Relaxed structures: amorphous Sb34Ge29Se37

A learned potential made each cell by melting and quenching, and DFT then relaxed it at 0 K.

A cell of the glass, with its volume free (29 Ge, 34 Sb and 37 Se atoms), relaxed in r2SCAN+rVV10:
100
Lattice="14.2153 0 0 0 14.2153 0 0 0 14.2153" pbc="T T T"
Se 0.064 2.731 0.138
Sb 5.463 11.488 0.355
Se 10.838 6.593 0.581
Sb 3.317 4.152 0.662
Ge 12.027 8.685 1.018
Sb 2.367 9.067 1.088
Ge 0.076 7.683 1.211
Sb 8.527 12.076 1.453
Ge 7.015 0.924 1.589
Sb 5.835 3.37 1.715
Sb 11.454 12.222 1.725
Sb 8.366 9.196 1.837
Sb 4.295 6.947 2.011
Sb 0.659 12.741 1.999
Ge 2.886 0.182 2.098
Ge 5.678 9.317 2.158
Sb 9.373 1.825 2.442
Ge 2.39 2.606 2.637
Ge 14.199 3.2 2.558
Se 8.465 5.966 2.921
Sb 5.382 13.504 3.037
Ge 11.209 9.867 3.056
Ge 1.37 10.436 3.24
Se 12.882 1.351 3.429
Se 0.252 6.82 3.462
Ge 12.748 5.014 3.605
Sb 10.399 13.728 3.991
Sb 6.454 4.81 4.133
Se 8.299 12.159 4.078
Ge 10.311 6.105 4.529
Ge 8.259 2.896 4.65
Se 3.42 3.575 4.577
Sb 13.444 9.469 4.551
Se 5.496 10.014 4.647
Sb 3.352 11.618 4.593
Ge 5.407 0.382 5.587
Se 9.018 8.284 5.648
Se 12.787 11.945 5.59
Sb 1.474 0.238 5.718
Ge 13.509 1.863 5.706
Se 13.791 4.227 5.767
Se 9.858 4.133 5.931
Sb 4.759 7.742 5.937
Ge 3.533 1.839 6.225
Se 7.525 1.314 6.361
Se 11.651 0.968 6.945
Se 1.365 8.687 6.932
Ge 3.36 11.691 7.244
Ge 10.687 8.722 7.275
Se 12.381 7.04 7.408
Ge 11.63 10.991 7.381
Se 5.358 13.062 7.476
Sb 7.221 7.482 7.609
Se 3.123 5.181 7.679
Se 9.716 12.274 7.947
Sb 6.613 3.968 8.074
Sb 1.083 12.865 8.076
Se 6.622 9.964 8.182
Ge 4.116 3.065 8.322
Sb 3.543 9.17 8.269
Ge 13.88 8.53 8.579
Se 0.368 2.225 8.95
Ge 12.212 1.66 9.208
Sb 0.599 4.814 9.237
Sb 11.141 4.199 9.291
Ge 8.61 10.647 9.329
Se 12.941 10.553 9.351
Se 9.759 8.564 9.488
Se 8.847 0.832 9.83
Ge 3.626 6.439 9.856
Se 6.008 5.862 9.97
Ge 2.229 0.112 10.121
Ge 7.683 2.87 10.271
Se 12.334 13.676 10.289
Se 0.534 7.744 10.62
Ge 3.582 2.326 10.722
Se 9.277 4.518 11.013
Se 12.743 5.149 11.046
Sb 2.025 9.921 10.953
Se 3.864 12.596 10.993
Se 2.344 4.455 11.196
Se 8.271 11.552 11.449
Sb 0.139 13.878 11.909
Sb 5.946 10.1 12.052
Sb 9.517 0.015 12.216
Sb 6.023 2.931 12.347
Se 3.56 8.4 12.333
Ge 10.587 7.575 12.449
Se 10.894 2.182 12.928
Se 11.693 9.685 13.078
Sb 6.756 0.298 13.206
Sb 7.818 8.356 13.349
Ge 3.25 12.484 13.344
Sb 0.779 11.428 13.46
Ge 12.533 4.726 13.676
Sb 5.702 6.471 13.662
Se 0.489 6.012 13.812
Se 3.084 0.591 13.93
Sb 12.671 0.729 14.085
Sb 7.742 4.491 14.17

A cell of the glass, with its volume free (29 Ge, 34 Sb and 37 Se atoms), relaxed in r2SCAN+rVV10:
100
Lattice="14.2492 0 0 0 14.2492 0 0 0 14.2492" pbc="T T T"
Sb 4.752 11.786 0.042
Ge 4.298 5.809 0.292
Ge 12.507 13.571 0.325
Sb 9.489 8.44 0.399
Sb 1.856 9.01 0.5
Se 2.784 1.448 0.644
Ge 7.338 11.841 0.937
Se 8.081 14.143 0.861
Ge 4.23 13.98 1.508
Sb 8.27 4.514 1.581
Se 2.29 5.196 1.6
Ge 10.985 12.034 1.649
Se 5.995 3.064 1.756
Sb 6.362 6.825 1.803
Se 12.823 10.33 1.795
Se 3.74 10.181 1.909
Se 14.141 14.161 2.07
Ge 6.364 0.746 2.239
Ge 13.62 2.437 2.152
Sb 1.633 7.396 2.939
Sb 13.098 6.374 3.018
Ge 9.235 8.911 3.071
Ge 7.686 10.912 3.222
Ge 11.844 8.773 3.343
Se 3.042 13.617 3.534
Se 11.637 2.01 3.688
Sb 3.343 3.556 3.696
Se 9.858 5.22 3.687
Ge 12.312 13.722 3.841
Se 0.908 2.613 4.221
Sb 5.429 10.107 4.434
Se 8.768 12.611 4.493
Ge 8.609 6.996 4.626
Se 0.74 10.954 4.623
Sb 6.927 0.153 4.821
Se 6.399 5.799 4.907
Ge 4.8 12.719 4.888
Ge 7.39 3.336 5.141
Ge 13.057 9.689 5.305
Se 2.843 5.424 5.479
Ge 12.977 5.943 5.709
Se 5.074 2.612 5.929
Se 13.839 0.029 6.003
Ge 12.415 2.163 6.08
Se 11.439 11.137 6.253
Sb 0.438 4.002 6.563
Ge 10.713 5.198 6.749
Se 14.052 7.961 6.729
Sb 10.042 1.039 6.804
Se 9.582 7.378 6.765
Ge 1.808 11.173 6.796
Ge 4.881 4.916 6.908
Se 3.103 9.152 6.936
Sb 6.773 10.113 7.033
Sb 3.499 13.209 7.157
Ge 12.73 12.715 7.522
Sb 8.591 3.361 7.717
Sb 7.33 13.742 8.153
Sb 6.204 7.624 8.324
Ge 5.417 11.915 8.459
Se 0.232 11.443 8.596
Sb 9.2 10.166 8.665
Se 1.485 5.79 8.77
Se 2.612 2.156 9.008
Sb 12.519 8.387 9.014
Sb 11.976 5.493 9.143
Sb 11.3 0.002 9.194
Sb 6.588 1.962 9.37
Sb 3.598 8.418 9.382
Ge 2.593 4.243 10.139
Sb 9.084 12.635 10.128
Se 4.765 5.059 10.591
Sb 7.382 9.005 10.562
Se 10.473 2.784 10.665
Sb 4.919 10.659 10.714
Se 8.071 5.668 10.832
Sb 0.53 8.734 10.875
Ge 2.143 0.957 11.022
Ge 3.105 12.913 11.044
Se 14 0.812 11.056
Se 12.336 11.692 11.249
Ge 10.387 6.064 11.269
Se 10.584 8.545 11.325
Sb 14.142 5.983 11.379
Sb 8.348 1.514 11.605
Se 5.097 14.093 12.189
Se 1.587 4.165 12.299
Ge 13.801 13.136 12.478
Sb 12.25 2.935 12.618
Ge 3.759 1.803 12.733
Ge 4.963 4.042 12.794
Sb 7.667 4.053 12.813
Sb 12.669 9.406 12.754
Se 1.7 12.219 12.978
Se 3.348 7.568 13.201
Sb 9.441 11.146 13.718
Sb 10.908 5.281 13.811
Se 13.206 6.563 13.851
Se 7.001 8.159 13.926
Se 11.094 1.257 14.213

A cell of the glass, with its volume free (29 Ge, 34 Sb and 37 Se atoms), relaxed in r2SCAN+rVV10:
100
Lattice="14.2437 0 0 0 14.2437 0 0 0 14.2437" pbc="T T T"
Sb 14.028 11.51 0.325
Ge 10.824 13.303 0.412
Se 0.069 1.947 0.546
Se 9.997 7.513 0.572
Se 6.485 6.118 0.674
Se 13.842 8.128 0.686
Se 6.858 9.738 0.684
Ge 12.15 6.425 0.783
Sb 1.831 13.458 0.826
Se 10.316 11.098 1.139
Sb 4.001 11.497 1.062
Sb 7.295 14.238 1.08
Se 9.254 3.697 1.17
Se 2.235 4.807 1.929
Se 3.879 1.526 2.035
Sb 7.986 11.559 2.177
Ge 11.319 14.157 2.77
Se 12.192 5.45 2.949
Sb 0.15 2.599 2.963
Sb 4.461 3.897 2.979
Ge 0.313 8.158 3.021
Ge 5.545 0.206 3.286
Se 11.785 2.177 3.268
Sb 0.997 14.073 3.542
Ge 2.053 6.487 3.638
Se 1.27 10.257 3.557
Se 4.293 7.355 3.754
Se 10.976 9.173 3.82
Se 8.321 6.71 4.102
Se 9.238 14.215 4.055
Ge 12.544 7.456 4.224
Sb 12.937 12.542 4.276
Se 7.413 3.363 4.417
Sb 4.296 12.356 4.485
Sb 6.893 9.695 4.855
Se 3.67 3.059 5.38
Ge 9.302 8.558 5.483
Sb 5.877 1.624 5.605
Ge 7.192 5.412 5.736
Ge 10.229 1.207 5.872
Sb 1.334 5.298 5.921
Sb 10.485 3.942 5.997
Ge 5.002 6.673 5.963
Ge 1.87 9.623 5.993
Se 6.465 12.059 5.96
Sb 2.6 14.131 6.018
Ge 12.483 0.217 6.141
Se 13.936 2.088 6.509
Ge 13.143 6.816 6.537
Se 10.348 11.378 6.589
Se 6.082 8.507 7.031
Se 13.843 9.128 6.964
Se 1.295 12.05 7.123
Se 3.115 6.461 7.409
Ge 10.524 7.313 7.409
Se 8.831 0.441 7.791
Ge 12.375 3.439 7.849
Sb 8.751 5.188 7.933
Ge 8.516 12.061 8.115
Se 12.799 13.641 8.395
Sb 11.853 10.941 8.633
Se 4.545 13.521 8.76
Se 1.957 1.697 9.018
Sb 14.052 5.204 8.992
Ge 2.656 12.11 9.193
Sb 5.796 3.197 9.313
Se 3.526 9.945 9.285
Ge 10.711 0.157 9.359
Se 10.212 8.832 9.459
Ge 11.339 2.474 10
Ge 4.04 1.246 10.115
Se 10.099 12.271 10.339
Ge 0.759 3.184 10.449
Sb 0.172 8.932 10.601
Sb 11.809 5.665 10.774
Se 1.349 12.819 11.048
Sb 7.43 1.574 11.052
Sb 6.663 8.235 11.077
Sb 2.17 6.898 11.261
Ge 4.892 10.195 11.272
Se 13.199 1.832 11.405
Sb 6.647 12.181 11.539
Sb 11.765 8.376 11.647
Ge 9.523 3.063 11.666
Sb 4.69 4.498 11.677
Se 8.717 5.356 11.806
Ge 1.096 10.741 12.348
Sb 1.869 4.276 12.617
Sb 8.259 10.06 12.73
Sb 3.759 0.923 12.813
Ge 5.384 6.819 12.912
Se 12.592 13.094 13.108
Sb 12.946 4.598 13.242
Ge 3.309 10.082 13.165
Se 9.145 14.023 13.177
Sb 6.014 2.589 13.383
Ge 5.396 13.146 13.699
Sb 11 2.537 13.864
Sb 3.03 7.589 13.92
Ge 8.699 5.62 14.189

A cell of the glass, with its volume free (29 Ge, 34 Sb and 37 Se atoms), relaxed in r2SCAN+rVV10:
100
Lattice="14.211 0 0 0 14.211 0 0 0 14.211" pbc="T T T"
Se 6.174 6.096 0.168
Ge 12.991 1.364 0.28
Sb 12.058 12.332 0.446
Ge 9.556 8.595 0.665
Sb 2.839 4.412 0.802
Sb 13.888 7.262 0.8
Se 5.692 9.537 1.332
Sb 8.461 6.113 1.477
Sb 2.85 0.597 1.572
Sb 4.968 2.681 1.738
Ge 8.066 11.23 1.656
Se 13.074 9.516 1.91
Ge 13.119 3.074 2.123
Se 7.07 13.549 2.081
Se 8.56 3.022 2.212
Se 2.341 9.944 2.23
Sb 9.475 0.613 2.31
Ge 1.385 2.704 2.357
Se 3.165 6.344 2.537
Se 10.497 11.906 2.556
Sb 14.122 13.365 2.636
Ge 13.451 5.513 2.749
Sb 10.797 9.324 3.264
Ge 6.457 8.847 3.551
Ge 0.47 10.791 3.661
Ge 4.097 11.127 3.749
Se 7.486 6.737 3.797
Ge 1.38 5.727 4.02
Se 11.709 6.487 4.135
Sb 4.773 3.87 4.348
Se 7.974 10.543 4.377
Sb 11.967 2.268 4.459
Ge 6.658 12.819 4.509
Sb 9.462 3.72 4.612
Sb 2.02 3.246 4.881
Se 4.544 8.947 4.873
Sb 12.341 13.528 4.888
Se 5.686 1.514 5.14
Se 1.22 7.696 5.362
Sb 2.617 14.157 5.43
Se 2.507 11.548 5.617
Se 8.8 13.737 5.58
Sb 12.293 10.33 5.663
Sb 13.005 7.503 6.233
Sb 7.97 1.861 6.349
Sb 13.153 3.953 6.493
Ge 0.166 14.133 6.508
Sb 9.805 10.882 7.207
Se 9.532 8.277 7.318
Se 10.817 4.141 7.584
Se 3.474 4.423 7.636
Sb 5.817 11.225 7.743
Ge 3.587 0.359 7.936
Ge 0.017 1.942 7.908
Se 5.595 7.466 8.112
Se 13.806 10.168 8.266
Ge 0.299 12.464 8.347
Sb 6.147 14.007 8.633
Sb 10.252 1.418 8.841
Se 6.963 3.959 8.867
Ge 7.752 8.167 8.913
Sb 2.42 2.502 9.124
Ge 5.07 5.357 9.141
Se 1.893 7.397 9.1
Se 3.527 10.701 9.094
Ge 2.481 12.858 9.355
Sb 0.385 5.32 9.479
Sb 11.791 6.24 9.493
Ge 10.879 11.909 9.614
Se 7.406 10.412 9.685
Ge 12.759 1.431 9.846
Ge 12.965 13.214 10.044
Se 9.262 13.541 10.261
Sb 1.002 9.398 10.469
Ge 8 4.757 10.833
Se 8.7 7.061 10.855
Se 9.553 2.907 11.082
Se 10.796 9.936 11.057
Se 5.518 13.532 11.098
Ge 4.722 1.668 11.312
Se 4.327 5.384 11.423
Ge 11.551 4.355 11.456
Sb 13.008 7.732 11.655
Ge 2.002 13.343 11.799
Sb 4.574 10.108 11.868
Se 13.954 12.407 12.125
Sb 13.602 2.789 12.164
Sb 0.644 5.479 12.347
Ge 6.281 4.546 12.561
Se 2.788 8.525 12.921
Sb 2.465 1.502 12.973
Se 6.356 2.259 13.091
Se 8.012 11.55 13.145
Sb 7.102 9.026 13.35
Ge 10.289 10.602 13.34
Se 3.47 12.056 13.351
Se 10.581 5.07 13.545
Sb 10.499 0.421 13.843
Ge 11.471 7.3 13.869
Ge 1.561 10.421 14.126

A cell of the glass, with its volume free (29 Ge, 34 Sb and 37 Se atoms), relaxed in r2SCAN+rVV10:
100
Lattice="14.1319 0 0 0 14.1319 0 0 0 14.1319" pbc="T T T"
Se 4.823 2.444 0.091
Se 11.341 8.805 0.051
Sb 11.338 3.783 0.201
Se 1.087 8.147 0.32
Sb 9.169 10.28 0.34
Sb 12.01 13.198 0.317
Se 6.501 12.9 0.515
Se 0.766 2.286 0.644
Sb 9.097 6.332 0.586
Sb 3.414 9.17 0.95
Se 7.163 4.591 1.228
Ge 2.769 4.947 1.524
Sb 4.913 6.581 1.653
Ge 3.602 13.393 1.996
Ge 4.533 1.617 2.297
Ge 11.895 8.754 2.409
Ge 0.437 11.569 2.372
Ge 0.253 8.097 2.624
Se 9.999 0.596 2.94
Ge 0.685 1.917 3.127
Ge 10.267 3.121 3.193
Se 13.374 4.447 3.195
Se 10.544 10.647 3.26
Se 6.722 1.458 3.38
Se 3.26 3.363 3.431
Ge 7.797 3.678 3.405
Ge 1.237 5.893 3.36
Se 4.724 11.742 3.426
Se 1.64 13.501 3.429
Se 10.639 6.964 3.523
Se 7.176 9.278 3.528
Ge 7.313 11.925 3.607
Se 1.562 9.808 3.702
Sb 12.339 0.737 4.104
Ge 4.6 6.486 4.355
Sb 12.721 12.083 4.756
Sb 9.411 8.82 4.912
Ge 6.524 5.064 5.091
Sb 5.186 8.889 5.305
Ge 12.898 4.26 5.553
Se 10.565 3.73 5.677
Sb 2.365 6.301 5.921
Se 12.937 8.364 5.942
Ge 6.639 0.947 6.103
Sb 4.378 12.175 6.086
Se 7.072 12.223 6.111
Se 4.189 0.598 6.181
Se 0.285 2.483 6.341
Se 8.156 6.434 6.281
Sb 10.548 0.875 6.549
Sb 10.409 12.079 6.618
Sb 0.843 12.187 6.592
Se 5.848 3.529 6.849
Sb 13.573 6.153 7.349
Ge 6.553 7.952 7.36
Se 2.4 8.896 7.525
Ge 0.055 9.74 7.504
Ge 12.908 1.382 7.878
Sb 3.298 4.597 8.218
Sb 10.523 8.305 8.32
Ge 7.884 9.817 8.398
Ge 13.773 13.309 8.678
Sb 11.057 5.506 8.798
Sb 7.397 4.315 9.01
Se 7.562 0.023 9.222
Sb 9.485 1.78 9.186
Se 5.559 10.901 9.311
Sb 11.521 11.998 9.266
Sb 5.283 6.483 9.401
Sb 2.923 11.295 9.362
Se 13.048 2.954 9.732
Ge 2.799 7.773 9.716
Se 1.417 5.787 9.824
Sb 12.8 9.403 9.854
Se 8.7 8.303 10.239
Ge 10.909 0.139 10.73
Se 5.841 3.133 10.728
Ge 6.646 0.928 11.243
Sb 0.808 13.497 11.15
Ge 13.027 1.235 11.386
Sb 11.495 6.607 11.432
Se 4.516 13.92 11.359
Se 2.377 2.748 11.527
Sb 1.928 9.669 11.496
Sb 6.226 10.095 11.737
Sb 8.832 5.483 11.903
Se 9.348 11.277 12.056
Se 9.766 3.053 12.375
Se 13.277 11.926 12.44
Sb 4.892 6.03 12.479
Ge 4.158 8.611 12.573
Sb 2.197 5.03 12.751
Se 13.066 5.078 12.831
Ge 9.864 13.475 12.813
Ge 4.979 12.144 12.949
Ge 2.89 1.123 13.29
Sb 7.833 0.896 13.717
Ge 12.813 1.573 13.84
Se 7.466 8.316 14.016
Sb 2.512 11.874 14.06

A cell of the glass, with its volume free (29 Ge, 34 Sb and 37 Se atoms), relaxed in r2SCAN+rVV10:
100
Lattice="14.2473 0 0 0 14.2473 0 0 0 14.2473" pbc="T T T"
Se 8.859 1.321 0.254
Sb 6.34 1.032 0.363
Ge 9.569 3.728 0.403
Se 7.433 4.908 0.361
Se 7.206 8.796 0.458
Sb 1.835 7.385 0.821
Se 10.639 10.694 0.751
Ge 11.952 8.745 0.998
Se 10.603 6.818 1.067
Sb 4.428 12.355 1.483
Se 0.603 0.374 1.732
Ge 13.224 3.994 1.931
Sb 7.03 10.941 1.97
Ge 13.523 12.517 2.163
Se 11.379 14.038 2.472
Ge 13.063 1.588 2.645
Sb 7.814 6.27 2.576
Se 13.502 8.808 2.837
Se 1.12 4.52 2.944
Ge 11.565 5.57 2.867
Sb 6.031 2.376 2.965
Sb 5.156 5.101 2.983
Sb 3.478 8.439 2.951
Se 9.613 4.169 3.091
Sb 2.56 11.121 3.317
Sb 3.666 0.816 3.579
Ge 8.578 1.486 3.815
Se 7.488 13.411 4.13
Sb 6.347 9.314 4.23
Sb 9.353 9.359 4.284
Sb 12.493 7.258 4.746
Se 13.707 12.269 4.778
Ge 0.581 5.836 4.933
Ge 1.005 0.099 5.049
Se 13.317 1.76 5.024
Ge 5.209 13.493 5.021
Ge 11.655 13.66 5.004
Ge 2.647 7.208 5.238
Ge 4.523 11.119 5.178
Ge 4.429 5.43 5.543
Se 8.491 5.938 5.632
Se 10.384 11.358 5.59
Se 8.581 2.323 6.2
Sb 3.215 3.134 6.325
Ge 6.128 2.203 6.571
Sb 8.121 12.445 6.688
Sb 9.439 8.082 6.84
Sb 0.467 3.972 6.89
Ge 6.436 6.098 6.984
Se 5.687 14.126 7.285
Se 1.369 0.268 7.508
Sb 10.038 0.292 7.506
Se 13.964 8.957 7.618
Sb 2.285 8.263 7.736
Sb 6.734 8.68 7.652
Sb 3.824 10.746 7.729
Sb 1.091 11.954 7.904
Se 11.399 5.704 8.168
Sb 12.073 12.568 8.716
Sb 11.961 3.176 8.81
Ge 3.842 3.669 8.916
Sb 7.76 4.676 8.913
Se 6.099 2.661 9.081
Se 1.046 5.316 9.062
Se 8.582 11.36 9.421
Se 8.667 0.759 9.773
Sb 4.319 6.154 9.867
Ge 13.535 8.674 10.031
Se 2.786 1.852 10.123
Ge 7.452 8.166 10.189
Sb 13.349 0.425 10.268
Ge 12.305 6.415 10.329
Ge 13.664 4.316 10.606
Ge 1.67 11.774 10.558
Se 5.493 13.377 10.739
Ge 10.044 13.024 10.815
Sb 10.024 2.747 10.969
Ge 9.806 8.735 11.046
Sb 12.101 10.767 11.041
Sb 1.783 9.1 11.053
Ge 6.854 11.492 11.086
Sb 6.728 5.838 11.292
Se 5.735 9.449 11.3
Se 10.422 6.461 11.801
Ge 3.57 12.631 11.934
Sb 2.451 6.107 12.042
Se 11.593 1.049 12.184
Ge 3.618 2.11 12.302
Sb 14.052 12.627 12.252
Se 5.901 2.627 12.594
Ge 0.071 2.769 12.643
Se 8.106 12.035 13.055
Se 13.147 8.384 13.259
Se 2.853 0.155 13.418
Ge 9.017 9.776 13.371
Se 2.33 3.74 13.482
Se 3.995 10.87 13.532
Se 4.104 7.062 13.753
Sb 1.086 9.877 13.767
Se 13.134 4.542 13.912
